Relaxed structures from a DFT study of interstitial H in a stack of monoclinic HfO2(010) between W(110) electrodes

They can include metastable forms and reference structures, such as a clean host or a free molecule. Learned potentials proposed many of the starting structures, and made any amorphous part.

A periodic cell (HHf56O112W75), relaxed in r2SCAN:
244
Lattice="10.59 0 0 -1.6816 10.0883 0 0.0803 -0.7164 30.0287" pbc="T T T"
W 5.755 4.888 0.002
W 6.135 7.562 0.023
W 5.551 2.252 0.091
W 8.525 5.537 0.134
W 0.771 6.17 0.053
W 3.329 6.876 0.093
W 3.215 4.243 0.162
W 4.108 0.469 2.17
W 6.842 1.149 2.156
W 9.551 1.822 2.155
W 1.662 2.481 2.191
W 4.372 3.163 2.241
W 7.094 3.844 2.236
W 9.815 4.496 2.21
W 7.357 6.534 2.223
W -0.525 7.203 2.229
W 2.186 7.881 2.234
W 4.897 8.561 2.184
W 7.63 9.218 2.18
W -0.261 9.89 2.17
W 1.91 5.171 2.253
W 4.669 5.86 2.269
W 8.08 0.143 4.401
W 0.195 0.818 4.43
W 2.896 1.486 4.437
W 5.619 2.152 4.431
W 8.333 2.828 4.424
W 5.878 4.85 4.449
W 6.141 7.55 4.432
W 8.847 8.213 4.435
W 0.946 8.895 4.442
W 3.673 9.562 4.421
W 0.444 3.496 4.457
W 3.153 4.172 4.484
W 8.592 5.521 4.46
W 0.701 6.203 4.471
W 3.413 6.872 4.462
W 6.839 1.152 6.623
W 9.577 1.801 6.646
W 4.935 8.569 6.632
W 4.124 0.487 6.655
W 4.383 3.174 6.691
W 7.117 3.846 6.677
W -0.74 4.527 6.706
W 1.909 5.165 6.71
W 4.667 5.872 6.659
W 7.389 6.523 6.685
W -0.535 7.181 6.717
W 2.189 7.88 6.673
W 7.61 9.203 6.658
W -0.262 9.886 6.68
W 1.664 2.5 6.75
W 8.37 2.868 8.718
W 3.361 6.894 8.728
W 3.216 4.232 8.849
W 3.686 9.572 8.791
W 8.057 0.167 8.908
W 0.06 0.758 8.859
W 2.968 1.499 8.919
W 5.654 2.135 8.892
W 5.914 4.869 8.88
W 6.103 7.525 8.857
W 0.87 8.926 8.879
W 0.657 6.227 8.984
W 8.822 8.191 8.964
W 0.487 3.502 9.109
W 8.583 5.476 9.095
O 2.308 3.041 10.298
O 2.621 0.135 10.623
O 0.083 1.881 10.568
O 4.503 4.781 10.567
O 3.633 9.499 10.812
O 7.978 0.065 10.884
O 5.576 7.531 10.857
O 5.906 2.38 11.016
Hf 7.323 8.502 11.427
Hf 7.83 3.483 11.503
Hf 1.97 8.631 11.521
Hf 3.973 2.933 11.564
Hf 1.001 0.737 11.93
Hf 0.117 5.723 11.902
Hf 5.467 5.907 12.006
Hf 6.364 0.57 12.074
O 1.824 6.838 12.49
O 2.66 1.783 12.672
O 7.939 1.862 12.733
O 7.168 6.875 12.708
O 9.24 4.394 12.827
O 8.527 9.501 12.894
O 4.01 4.397 13.049
O 6.618 4.415 13.015
O 1.24 4.493 13.088
O 0.58 9.365 13.081
O 3.188 9.486 13.181
O 5.16 1.923 13.301
O -0.782 6.863 13.344
O 5.861 9.412 13.26
O 4.437 6.874 13.422
O 0.089 1.798 13.454
Hf 2.712 5.752 14.018
Hf 8.949 0.74 14.112
Hf 8.106 5.772 14.075
Hf 3.582 0.718 14.156
Hf 0.09 3.524 14.5
Hf -0.748 8.551 14.515
Hf 5.352 3.556 14.598
Hf 4.54 8.557 14.601
O 8.95 2.472 15.222
O 2.752 7.476 15.184
O 8.114 7.506 15.21
O 3.664 2.445 15.301
O 2.35 -0.163 15.611
O 10.305 -0.146 15.626
O 1.534 4.887 15.604
O 6.805 4.903 15.56
O 9.469 4.917 15.614
O 5.013 -0.151 15.719
O 7.665 -0.114 15.675
O 4.147 4.906 15.689
O 6.3 2.442 16.005
O 0.987 2.485 16.035
O 0.128 7.511 16.066
O 5.434 7.497 16.069
Hf 2.728 3.514 16.735
Hf 8.022 3.511 16.682
Hf 1.966 8.533 16.669
Hf 7.178 8.557 16.704
Hf 0.905 0.791 17.118
Hf 0.149 5.733 17.132
Hf 6.281 0.735 17.169
Hf 5.423 5.778 17.168
H -0.133 8.446 17.579
O 2.675 1.668 17.833
O 8.006 1.796 17.811
O 1.887 6.807 17.797
O 7.167 6.822 17.815
O 0.319 9.171 18.09
O 3.993 4.384 18.214
O 6.648 4.384 18.239
O 9.3 4.39 18.154
O 3.094 9.449 18.224
O 8.405 9.45 18.175
O 1.353 4.37 18.274
O 5.77 9.427 18.275
O 0.045 1.792 18.637
O -0.773 6.818 18.629
O 5.385 1.823 18.653
O 4.514 6.827 18.653
Hf 8.884 0.738 19.315
Hf 8.074 5.749 19.289
Hf 2.773 5.789 19.33
Hf 3.693 0.831 19.379
Hf 0.058 3.521 19.764
Hf 5.38 3.575 19.767
Hf -0.828 8.507 19.836
Hf 4.519 8.567 19.773
O 3.639 2.528 20.412
O 8.904 2.485 20.389
O 2.78 7.519 20.43
O 8.079 7.473 20.42
O 2.33 -0.165 20.654
O 6.785 4.921 20.747
O 7.615 -0.135 20.767
O 1.489 4.934 20.788
O 4.98 -0.114 20.89
O 10.257 -0.145 20.865
O 4.138 4.928 20.91
O 9.432 4.91 20.877
O 0.993 2.475 21.205
O 6.256 2.469 21.223
O 5.446 7.491 21.217
O 0.142 7.511 21.267
Hf 7.972 3.529 21.907
Hf 2.692 3.567 21.946
Hf 1.877 8.589 21.93
Hf 7.151 8.556 21.907
Hf 0.985 0.735 22.319
Hf 6.237 0.781 22.39
Hf 0.13 5.769 22.383
Hf 5.397 5.805 22.403
O 2.734 1.791 22.923
O 8.005 1.77 22.962
O 7.152 6.849 23.064
O 1.865 6.881 23.075
O 5.797 9.366 23.327
O 1.328 4.382 23.446
O 6.589 4.36 23.353
O 9.264 4.368 23.405
O 8.495 9.351 23.378
O 0.519 9.459 23.402
O 3.161 9.463 23.398
O 3.932 4.457 23.461
O 0.096 1.753 23.768
O 5.34 1.876 23.874
O -0.717 6.827 23.852
O 4.474 6.869 23.862
Hf 8.902 0.632 24.394
Hf 3.578 0.819 24.532
Hf 8.091 5.747 24.48
Hf 2.739 5.818 24.564
Hf 4.549 8.664 24.937
Hf -0.015 3.433 24.969
Hf 5.272 3.599 25.017
Hf -0.663 8.603 25.017
O 7.361 0.153 25.624
O 9.071 2.188 25.626
O 3.465 2.557 25.64
O 6.68 5.002 25.734
O 2.372 -0.113 25.906
O 4.934 -0.019 25.938
O 1.312 4.961 25.923
O 8.559 7.211 25.872
O 3.073 7.419 25.956
O 10.124 -0.377 26.08
O 9.259 4.652 26.142
O 3.954 4.952 26.225
O 5.83 7.614 26.293
O 0.513 7.589 26.428
O 0.848 2.412 26.517
O 6.131 2.677 26.6
Hf 2.44 3.617 27.109
Hf 1.969 8.913 27.176
Hf 6.413 0.76 27.401
Hf 9.928 1.243 27.413
Hf 7.5 4.089 27.378
Hf -0.199 5.964 27.359
Hf 7.493 8.089 27.375
Hf 4.516 6.589 27.508
O 8.237 -0.272 27.908
O 8.201 2.178 27.915
O 4.004 8.743 27.879
O 8.512 6.044 28.218
O 0.643 4.332 28.332
O 6.003 5.285 28.254
O 4.502 0.86 28.419
O 2.343 2.404 28.768
W 8.168 -0.587 29.945
W 3.007 0.708 29.881
W 8.378 2.207 29.947
W 3.732 8.714 29.894
W 0.324 0.001 29.97
W 0.527 2.715 29.953
W 8.957 7.451 29.97
W 1.028 8.153 29.975

A periodic cell (HHf56O112W75), relaxed in HSE06:
244
Lattice="10.59 0 0 -1.6816 10.0883 0 0.0803 -0.7164 30.0287" pbc="T T T"
W 5.749 4.896 0.018
W 6.141 7.562 0.038
W 5.549 2.256 0.101
W 0.781 6.174 0.057
W 3.321 6.87 0.112
W 3.204 4.237 0.174
W 8.511 5.516 0.169
W 4.102 0.466 2.178
W 6.834 1.143 2.154
W 9.548 1.815 2.16
W 1.656 2.475 2.199
W 4.366 3.159 2.24
W 9.811 4.487 2.216
W 7.35 6.53 2.227
W -0.529 7.191 2.231
W 2.183 7.879 2.243
W 4.892 8.556 2.189
W 7.627 9.215 2.186
W -0.266 9.885 2.172
W 7.087 3.837 2.251
W 1.907 5.167 2.255
W 4.663 5.854 2.278
W 8.074 0.138 4.401
W 0.187 0.815 4.43
W 2.891 1.483 4.435
W 5.612 2.147 4.434
W 8.326 2.822 4.418
W 5.869 4.849 4.444
W 6.132 7.55 4.432
W 8.839 8.21 4.431
W 0.937 8.893 4.444
W 3.666 9.562 4.424
W 0.441 3.491 4.457
W 3.148 4.169 4.488
W 8.586 5.516 4.464
W 0.695 6.199 4.467
W 3.405 6.871 4.463
W 6.83 1.149 6.617
W 9.569 1.799 6.643
W 4.932 8.568 6.634
W 4.119 0.481 6.653
W 1.655 2.495 6.747
W 4.376 3.174 6.688
W 7.107 3.836 6.668
W -0.747 4.526 6.693
W 1.902 5.158 6.706
W 4.661 5.873 6.658
W 7.38 6.521 6.679
W -0.537 7.18 6.701
W 2.182 7.875 6.665
W 7.6 9.201 6.654
W -0.267 9.884 6.676
W 8.345 2.867 8.691
W 3.354 6.896 8.703
W 3.207 4.229 8.842
W 3.667 9.568 8.789
W 8.048 0.173 8.909
W 0.045 0.757 8.859
W 2.958 1.507 8.912
W 5.641 2.131 8.883
W 5.904 4.874 8.873
W 6.101 7.527 8.868
W 8.805 8.195 8.938
W 0.866 8.927 8.872
W 8.547 5.475 9.011
W 0.626 6.231 8.959
W 0.488 3.491 9.102
O 2.308 3.036 10.278
O 0.081 1.88 10.539
O 4.518 4.789 10.546
O 2.603 0.135 10.591
O 5.572 7.547 10.85
O 3.606 9.543 10.805
O 7.956 0.072 10.864
O 5.896 2.381 10.995
Hf 7.313 8.522 11.445
Hf 7.828 3.461 11.536
Hf 3.981 2.952 11.583
Hf 1.963 8.68 11.574
Hf 1.005 0.765 11.945
Hf 0.175 5.75 11.935
Hf 5.454 5.929 12.021
Hf 6.359 0.572 12.089
O 1.861 6.865 12.488
O 2.676 1.79 12.659
O 7.939 1.863 12.72
O 9.23 4.45 12.736
O 7.176 6.869 12.678
O 8.526 9.529 12.872
O 4.024 4.431 13.032
O 6.621 4.42 12.975
O 1.247 4.536 13.127
O 0.578 9.396 13.063
O 3.188 9.509 13.183
O 5.164 1.947 13.276
O -0.768 6.887 13.313
O 5.859 9.429 13.26
O 0.085 1.827 13.431
O 4.451 6.902 13.436
Hf 8.968 0.742 14.142
Hf 2.74 5.791 14.081
Hf 8.133 5.788 14.079
Hf 3.598 0.746 14.194
Hf -0.727 8.554 14.544
Hf 0.124 3.52 14.555
Hf 5.37 3.562 14.611
Hf 4.534 8.573 14.653
O 8.968 2.485 15.215
O 2.77 7.515 15.22
O 8.141 7.515 15.186
O 3.683 2.486 15.274
O 6.832 4.898 15.529
O 2.336 -0.14 15.579
O 10.314 -0.138 15.613
O 1.552 4.915 15.617
O 9.488 4.924 15.589
O 4.994 -0.117 15.729
O 7.677 -0.117 15.672
O 4.179 4.932 15.674
O 6.317 2.444 15.998
O 1.028 2.493 16.018
O 0.166 7.505 16.024
O 5.484 7.505 16.059
Hf 8.029 3.516 16.708
Hf 7.218 8.568 16.725
Hf 2.741 3.54 16.761
Hf 1.888 8.565 16.753
Hf 0.175 5.774 17.148
Hf 6.302 0.732 17.193
Hf 0.97 0.774 17.153
Hf 5.457 5.791 17.175
O 2.705 1.809 17.825
O 8.015 1.802 17.822
O 1.907 6.83 17.833
O 7.215 6.816 17.791
O 9.317 4.416 18.144
O 4.017 4.417 18.212
O 6.658 4.383 18.221
O 3.193 9.405 18.213
O 0.501 9.514 18.169
O 8.488 9.459 18.159
O 1.37 4.397 18.279
O 5.85 9.428 18.274
O 0.065 1.811 18.635
O 5.344 1.781 18.628
O 4.544 6.839 18.631
O -0.692 6.813 18.657
Hf 3.617 0.704 19.327
Hf 8.947 0.728 19.322
Hf 8.117 5.789 19.312
Hf 2.825 5.797 19.354
Hf 5.366 3.507 19.742
Hf -0.619 8.553 19.747
Hf 0.077 3.533 19.763
H 1.353 8.376 19.833
Hf 4.574 8.55 19.785
O 3.629 2.473 20.402
O 8.923 2.482 20.388
O 8.164 7.505 20.37
O 6.811 4.892 20.735
O 3.062 7.34 20.655
O 4.982 -0.162 20.834
O 7.64 -0.147 20.769
O 2.284 0.054 20.838
O 1.505 4.954 20.802
O 10.284 -0.139 20.854
O 4.182 4.854 20.906
O 9.446 4.904 20.885
O 6.275 2.443 21.205
O 0.967 2.52 21.249
O 5.599 7.455 21.166
O 0.015 7.562 21.428
Hf 1.824 8.539 21.782
Hf 2.703 3.528 21.913
Hf 7.975 3.518 21.88
Hf 7.238 8.531 21.855
Hf 0.985 0.726 22.321
Hf 6.233 0.751 22.344
Hf 0.128 5.78 22.397
Hf 5.418 5.804 22.362
O 2.685 1.835 23.007
O 7.975 1.768 22.969
O 7.184 6.844 23.072
O 1.832 6.888 23.098
O 5.812 9.356 23.302
O 6.586 4.368 23.354
O 9.249 4.362 23.412
O 8.507 9.347 23.409
O 3.163 9.471 23.367
O 1.326 4.392 23.478
O 3.93 4.454 23.464
O 0.526 9.47 23.454
O 0.04 1.763 23.776
O 4.473 6.858 23.838
O 5.329 1.864 23.859
O -0.719 6.779 23.942
Hf 8.884 0.628 24.352
Hf 3.579 0.787 24.495
Hf 8.08 5.734 24.481
Hf 2.727 5.813 24.522
Hf -0.026 3.426 24.931
Hf 4.535 8.664 24.863
Hf 5.259 3.58 24.986
Hf -0.644 8.593 25.008
O 7.366 0.114 25.62
O 9.072 2.146 25.652
O 3.483 2.54 25.666
O 6.664 4.982 25.747
O 2.386 -0.124 25.93
O 4.942 -0.043 25.94
O 1.304 4.947 25.95
O 8.601 7.16 25.967
O 3.092 7.412 25.955
O 10.13 -0.406 26.12
O 9.24 4.611 26.138
O 3.941 4.946 26.241
O 5.829 7.606 26.311
O 0.537 7.578 26.434
O 0.845 2.414 26.514
O 6.138 2.664 26.603
Hf 2.446 3.591 27.08
Hf 1.971 8.892 27.147
Hf -0.218 5.94 27.293
Hf 6.407 0.751 27.362
Hf 9.929 1.261 27.363
Hf 7.485 4.091 27.379
Hf 7.484 8.125 27.354
Hf 4.506 6.584 27.475
O 8.235 -0.242 27.922
O 8.226 2.207 27.942
O 3.995 8.732 27.903
O 6.014 5.329 28.293
O 8.56 5.901 28.295
O 0.581 4.332 28.378
O 4.522 0.858 28.459
O 2.331 2.41 28.779
W 8.163 -0.599 29.947
W 3.009 0.721 29.883
W 3.718 8.7 29.885
W 0.329 -0.015 29.994
W 8.371 2.2 29.958
W 0.538 2.722 29.964
W 8.945 7.427 29.97
W 1.02 8.16 29.994

A periodic cell (HHf56O112W75), relaxed in HSE06:
244
Lattice="10.59 0 0 -1.6816 10.0883 0 0.0803 -0.7164 30.0287" pbc="T T T"
W 5.806 4.911 0.023
W 5.603 2.27 0.114
W 8.569 5.562 0.137
W 0.821 6.181 0.079
W 3.381 6.892 0.122
W 6.173 7.568 0.051
W 3.261 4.252 0.19
W 4.163 0.483 2.196
W 6.89 1.16 2.166
W 9.602 1.838 2.169
W 1.711 2.494 2.209
W -0.729 4.514 2.215
W 7.411 6.55 2.233
W -0.475 7.217 2.246
W 4.951 8.574 2.204
W 7.681 9.236 2.197
W -0.207 9.905 2.192
W 4.426 3.179 2.253
W 7.149 3.858 2.253
W 1.962 5.182 2.269
W 4.721 5.87 2.292
W 2.243 7.895 2.255
W 8.133 0.158 4.42
W 0.246 0.835 4.439
W 2.956 1.498 4.446
W 8.385 2.842 4.43
W 6.196 7.562 4.443
W 8.9 8.228 4.444
W 3.727 9.577 4.44
W 5.677 2.168 4.454
W 0.499 3.508 4.468
W 3.21 4.185 4.5
W 5.931 4.864 4.459
W 8.649 5.53 4.472
W 0.76 6.221 4.478
W 3.468 6.888 4.479
W 0.999 8.908 4.457
W 6.897 1.163 6.64
W 4.18 0.502 6.67
W 9.631 1.811 6.66
W 4.443 3.18 6.707
W 7.178 3.849 6.708
W -0.686 4.54 6.698
W 1.971 5.179 6.718
W 4.723 5.885 6.671
W 7.446 6.54 6.679
W -0.476 7.19 6.721
W 2.259 7.89 6.693
W 4.982 8.59 6.654
W 7.666 9.22 6.655
W -0.201 9.899 6.677
W 1.723 2.512 6.751
W 8.429 2.866 8.727
W 3.268 4.242 8.844
W 3.426 6.901 8.758
W 6.194 7.534 8.807
W 3.761 9.615 8.83
W 8.111 0.153 8.945
W 0.126 0.768 8.853
W 3.022 1.508 8.943
W 5.959 4.883 8.876
W 0.731 6.241 8.95
W 0.922 8.947 8.866
W 5.68 2.107 8.957
W 8.897 8.192 8.961
W 0.553 3.518 9.088
W 8.628 5.463 9.098
O 2.319 3.066 10.265
O 0.11 1.895 10.52
O 2.65 0.146 10.623
O 4.546 4.811 10.555
O 5.695 7.428 10.782
O 3.716 9.08 10.812
O 8.076 -0.034 10.899
O 5.901 2.524 11.033
Hf 7.401 8.4 11.424
Hf 7.779 3.516 11.505
Hf 1.928 8.612 11.544
Hf 3.948 2.971 11.584
Hf 6.342 0.558 11.816
Hf 0.974 0.741 11.93
Hf 0.02 5.72 11.893
Hf 5.408 5.939 12.059
O 1.708 6.844 12.488
O 7.889 1.852 12.632
O 2.595 1.82 12.655
O 7.063 6.91 12.811
O 9.181 4.406 12.85
O 8.481 9.502 12.899
O 3.954 4.449 13.043
O 6.571 4.446 13.024
O 1.161 4.523 13.101
O 0.522 9.399 13.083
O 3.121 9.568 13.096
O 5.094 1.963 13.237
O 5.743 9.478 13.225
O -0.875 6.889 13.309
O 0.013 1.805 13.412
O 4.309 6.941 13.371
Hf 2.633 5.796 14.028
Hf 8.859 0.748 14.055
Hf 3.54 0.75 14.124
Hf 8.067 5.772 14.1
Hf 0.036 3.511 14.497
Hf -0.804 8.565 14.522
Hf 5.302 3.549 14.584
Hf 4.455 8.615 14.57
O 8.875 2.481 15.181
O 2.686 7.523 15.189
O 8.102 7.497 15.238
O 3.623 2.476 15.263
O 2.282 -0.135 15.593
O 10.241 -0.138 15.62
O 1.479 4.917 15.606
O 6.764 4.902 15.567
O 9.424 4.908 15.624
O 4.932 -0.121 15.703
O 7.607 -0.11 15.653
O 4.112 4.93 15.665
O 0.959 2.491 16.01
O 6.254 2.452 15.998
O 0.106 7.506 16.023
O 5.413 7.511 16.012
Hf 2.686 3.544 16.707
Hf 7.981 3.515 16.68
Hf 1.83 8.557 16.704
Hf 7.132 8.566 16.67
Hf 6.239 0.732 17.145
Hf 0.933 0.771 17.095
Hf 0.115 5.775 17.123
Hf 5.403 5.794 17.134
O 2.66 1.795 17.805
O 7.959 1.805 17.805
O 1.831 6.833 17.833
O 7.137 6.836 17.81
O 3.98 4.4 18.186
O 6.614 4.393 18.23
O 9.268 4.416 18.163
O 3.111 9.432 18.207
O 8.411 9.449 18.161
O 0.453 9.462 18.224
O 1.328 4.398 18.27
O 5.765 9.441 18.264
O 0.019 1.785 18.622
O 5.315 1.784 18.632
O 4.483 6.837 18.628
O -0.773 6.835 18.658
Hf 3.582 0.747 19.291
Hf 8.852 0.759 19.298
Hf 2.789 5.77 19.3
Hf 8.047 5.776 19.292
Hf -0.876 8.648 19.635
Hf 0.036 3.51 19.736
Hf 5.341 3.519 19.73
Hf 4.494 8.571 19.747
O 3.595 2.476 20.387
O 8.879 2.488 20.372
H 0.558 6.835 20.396
O 2.763 7.496 20.441
O 8.089 7.513 20.389
O 6.768 4.902 20.736
O 2.302 -0.231 20.752
O 7.596 -0.144 20.758
O 10.24 -0.123 20.832
O 1.467 4.938 20.786
O 4.953 -0.139 20.884
O 4.123 4.884 20.886
O 9.42 4.889 20.904
O 0.183 7.378 21.102
O 0.968 2.473 21.207
O 6.246 2.454 21.209
O 5.433 7.481 21.194
Hf 2.691 3.515 21.912
Hf 7.947 3.517 21.895
Hf 7.14 8.541 21.877
Hf 1.912 8.598 21.956
Hf 0.972 0.715 22.313
Hf 6.232 0.766 22.369
Hf 5.381 5.79 22.372
Hf 0.117 5.651 22.451
O 2.716 1.761 22.934
O 7.989 1.76 22.96
O 7.127 6.829 23.035
O 1.817 6.853 23.085
O 6.575 4.355 23.344
O 5.787 9.358 23.324
O 9.255 4.337 23.434
O 3.922 4.439 23.447
O 0.504 9.41 23.391
O 8.481 9.352 23.35
O 3.158 9.451 23.4
O 1.322 4.336 23.466
O 0.088 1.731 23.786
O -0.755 6.824 23.784
O 4.453 6.854 23.848
O 5.329 1.852 23.868
Hf 8.895 0.621 24.39
Hf 3.578 0.801 24.542
Hf 8.058 5.736 24.465
Hf 2.744 5.796 24.56
Hf 4.557 8.642 24.945
Hf -0.02 3.389 25.011
Hf 5.272 3.573 25.01
Hf -0.676 8.571 25.003
O 7.365 0.124 25.629
O 3.479 2.53 25.647
O 9.076 2.157 25.653
O 6.685 4.962 25.732
O 8.491 7.227 25.785
O 2.382 -0.169 25.897
O 4.931 -0.056 25.948
O 1.325 4.921 25.933
O 3.073 7.389 25.963
O 10.135 -0.395 26.083
O 9.261 4.647 26.188
O 3.961 4.929 26.228
O 5.819 7.599 26.312
O 0.477 7.54 26.434
O 0.86 2.385 26.546
O 6.149 2.652 26.595
Hf 2.461 3.59 27.124
Hf 1.963 8.858 27.17
Hf 6.429 0.734 27.417
Hf 9.93 1.205 27.444
Hf 7.493 4.05 27.389
Hf -0.156 5.908 27.416
Hf 7.508 8.071 27.362
Hf 4.522 6.563 27.529
O 8.257 -0.288 27.916
O 8.212 2.156 27.936
O 4.003 8.726 27.887
O 8.563 6.202 28.21
O 6.059 5.326 28.268
O 0.724 4.295 28.364
O 4.561 0.871 28.467
O 2.395 2.399 28.801
W 3.064 0.731 29.912
W 3.766 8.72 29.894
W 8.211 -0.586 29.952
W 0.368 0.017 29.995
W 8.424 2.224 29.962
W 0.579 2.75 29.963
W 9.003 7.47 29.999
W 1.077 8.174 30.013

A periodic cell (Hf56O112W75), relaxed in HSE06:
243
Lattice="10.59 0 0 -1.6816 10.0883 0 0.0803 -0.7164 30.0287" pbc="T T T"
W 5.807 4.918 0.022
W 5.606 2.278 0.115
W 8.565 5.567 0.137
W 0.826 6.188 0.076
W 3.383 6.897 0.129
W 6.175 7.576 0.056
W 3.261 4.258 0.188
W 4.163 0.489 2.195
W 6.891 1.165 2.164
W 9.603 1.842 2.166
W 1.713 2.5 2.209
W -0.728 4.518 2.211
W 7.411 6.555 2.231
W -0.474 7.221 2.244
W 4.952 8.579 2.204
W 7.683 9.241 2.199
W -0.207 9.911 2.192
W 4.426 3.184 2.251
W 7.15 3.864 2.253
W 1.964 5.187 2.267
W 4.721 5.874 2.293
W 2.244 7.902 2.257
W 8.134 0.163 4.418
W 0.247 0.84 4.439
W 2.956 1.503 4.446
W 8.386 2.846 4.428
W 6.196 7.567 4.442
W 8.9 8.232 4.444
W 3.728 9.582 4.44
W 5.678 2.172 4.452
W 0.5 3.512 4.466
W 3.21 4.189 4.5
W 5.932 4.869 4.457
W 8.65 5.534 4.471
W 0.76 6.225 4.477
W 3.469 6.892 4.479
W 0.999 8.912 4.457
W 6.898 1.166 6.638
W 4.181 0.504 6.668
W 9.632 1.814 6.661
W 4.444 3.185 6.706
W 7.178 3.85 6.703
W -0.686 4.544 6.697
W 1.971 5.182 6.718
W 4.723 5.887 6.672
W 7.447 6.542 6.678
W -0.474 7.192 6.718
W 2.259 7.892 6.693
W 4.984 8.593 6.652
W 7.667 9.224 6.656
W -0.201 9.901 6.678
W 1.721 2.514 6.752
W 8.425 2.869 8.725
W 3.265 4.246 8.846
W 3.423 6.903 8.755
W 6.197 7.535 8.81
W 3.759 9.618 8.825
W 8.109 0.154 8.947
W 0.124 0.766 8.859
W 3.022 1.514 8.943
W 5.679 2.11 8.949
W 5.963 4.884 8.877
W 0.922 8.948 8.865
W 0.726 6.247 8.952
W 8.895 8.191 8.962
W 0.556 3.518 9.09
W 8.624 5.463 9.077
O 2.322 3.066 10.268
O 0.111 1.891 10.517
O 4.561 4.801 10.549
O 2.65 0.146 10.616
O 5.681 7.425 10.778
O 3.701 9.104 10.808
O 8.058 -0.035 10.895
O 5.894 2.499 11.03
Hf 7.39 8.404 11.432
Hf 7.776 3.497 11.524
Hf 3.95 2.965 11.6
Hf 1.923 8.617 11.567
Hf 6.332 0.547 11.851
Hf 0.974 0.742 11.943
Hf 0.034 5.713 11.912
Hf 5.403 5.936 12.066
O 1.719 6.839 12.488
O 7.891 1.839 12.636
O 2.601 1.812 12.659
O 9.175 4.408 12.829
O 7.071 6.894 12.793
O 8.48 9.499 12.889
O 3.953 4.446 13.037
O 6.567 4.434 13.015
O 1.161 4.518 13.112
O 0.521 9.397 13.081
O 3.12 9.562 13.102
O 5.096 1.956 13.241
O 5.747 9.466 13.228
O -0.87 6.884 13.303
O 0.016 1.8 13.412
O 4.316 6.936 13.379
Hf 3.543 0.745 14.149
Hf 8.868 0.734 14.076
Hf 2.639 5.787 14.051
Hf 8.069 5.764 14.109
Hf 0.047 3.494 14.525
Hf -0.799 8.554 14.536
Hf 5.304 3.544 14.6
Hf 4.462 8.605 14.592
O 8.878 2.474 15.179
O 2.691 7.52 15.191
O 8.102 7.49 15.232
O 3.623 2.473 15.268
O 2.285 -0.146 15.6
O 10.248 -0.146 15.614
O 1.482 4.897 15.607
O 6.763 4.891 15.558
O 9.424 4.9 15.613
O 4.936 -0.122 15.701
O 7.614 -0.119 15.656
O 4.108 4.925 15.662
O 6.256 2.438 15.995
O 0.957 2.467 16.021
O 0.113 7.495 16.009
O 5.411 7.506 16.017
Hf 2.677 3.533 16.73
Hf 7.977 3.501 16.69
Hf 1.831 8.555 16.721
Hf 7.146 8.562 16.694
Hf 0.933 0.735 17.135
Hf 0.105 5.767 17.129
Hf 5.388 5.794 17.149
Hf 6.247 0.726 17.161
O 2.656 1.781 17.811
O 7.966 1.791 17.808
O 1.826 6.827 17.819
O 7.123 6.824 17.803
O 3.958 4.406 18.196
O 6.603 4.384 18.222
O 9.259 4.393 18.151
O 0.473 9.433 18.247
O 3.127 9.432 18.202
O 8.426 9.438 18.158
O 1.313 4.394 18.265
O 5.779 9.429 18.265
O 0.024 1.785 18.623
O 5.317 1.794 18.625
O -0.803 6.815 18.618
O 4.475 6.833 18.632
Hf 3.593 0.748 19.3
Hf 8.887 0.731 19.299
Hf 2.747 5.789 19.319
Hf 8.044 5.765 19.282
Hf 0.035 3.509 19.743
Hf 5.327 3.524 19.736
Hf -0.782 8.537 19.73
Hf 4.503 8.566 19.753
O 3.596 2.482 20.39
O 8.89 2.47 20.382
O 2.784 7.504 20.437
O 8.084 7.488 20.383
O 6.76 4.896 20.734
O 2.328 -0.157 20.76
O 10.263 -0.158 20.838
O 7.611 -0.149 20.759
O 1.473 4.911 20.782
O 4.963 -0.138 20.871
O 4.115 4.894 20.897
O 9.409 4.893 20.874
O 0.967 2.464 21.206
O 6.243 2.451 21.205
O 0.15 7.501 21.224
O 5.445 7.479 21.198
Hf 2.676 3.524 21.914
Hf 7.951 3.517 21.882
Hf 7.159 8.536 21.866
Hf 1.86 8.576 21.915
Hf 0.977 0.712 22.303
Hf 0.125 5.77 22.348
Hf 6.225 0.759 22.353
Hf 5.383 5.789 22.365
O 2.703 1.782 22.954
O 7.98 1.761 22.959
O 7.142 6.825 23.026
O 1.846 6.871 23.083
O 6.569 4.352 23.341
O 5.789 9.356 23.318
O 9.247 4.348 23.408
O 1.313 4.382 23.443
O 8.481 9.35 23.37
O 0.507 9.443 23.423
O 3.153 9.451 23.399
O 3.921 4.434 23.457
O 0.072 1.741 23.771
O -0.729 6.803 23.841
O 5.327 1.847 23.866
O 4.464 6.843 23.86
Hf 8.887 0.629 24.369
Hf 8.064 5.735 24.447
Hf 3.574 0.787 24.522
Hf 2.727 5.79 24.536
Hf -0.029 3.422 24.948
Hf 4.544 8.647 24.912
Hf 5.267 3.571 24.989
Hf -0.68 8.57 24.991
O 7.368 0.115 25.627
O 9.074 2.167 25.641
O 3.482 2.524 25.649
O 6.68 4.959 25.725
O 8.466 7.239 25.777
O 2.385 -0.17 25.911
O 1.318 4.922 25.928
O 4.932 -0.058 25.954
O 3.064 7.389 25.965
O 10.136 -0.389 26.104
O 9.252 4.649 26.187
O 3.952 4.928 26.237
O 5.808 7.604 26.325
O 0.851 2.403 26.516
O 0.464 7.543 26.453
O 6.144 2.652 26.598
Hf 2.457 3.579 27.094
Hf 1.959 8.852 27.153
Hf 7.505 8.086 27.344
Hf 6.427 0.732 27.395
Hf 9.938 1.236 27.401
Hf 7.481 4.052 27.368
Hf -0.162 5.897 27.394
Hf 4.513 6.561 27.507
O 8.253 -0.275 27.923
O 8.217 2.167 27.933
O 3.998 8.724 27.897
O 8.571 6.234 28.211
O 6.062 5.341 28.269
O 0.72 4.301 28.369
O 4.573 0.878 28.482
O 2.398 2.409 28.795
W 8.211 -0.584 29.946
W 3.061 0.738 29.907
W 3.766 8.726 29.888
W 0.37 0.023 30.002
W 8.424 2.234 29.955
W 0.582 2.754 29.96
W 9.005 7.476 29.999
W 1.074 8.179 30.021
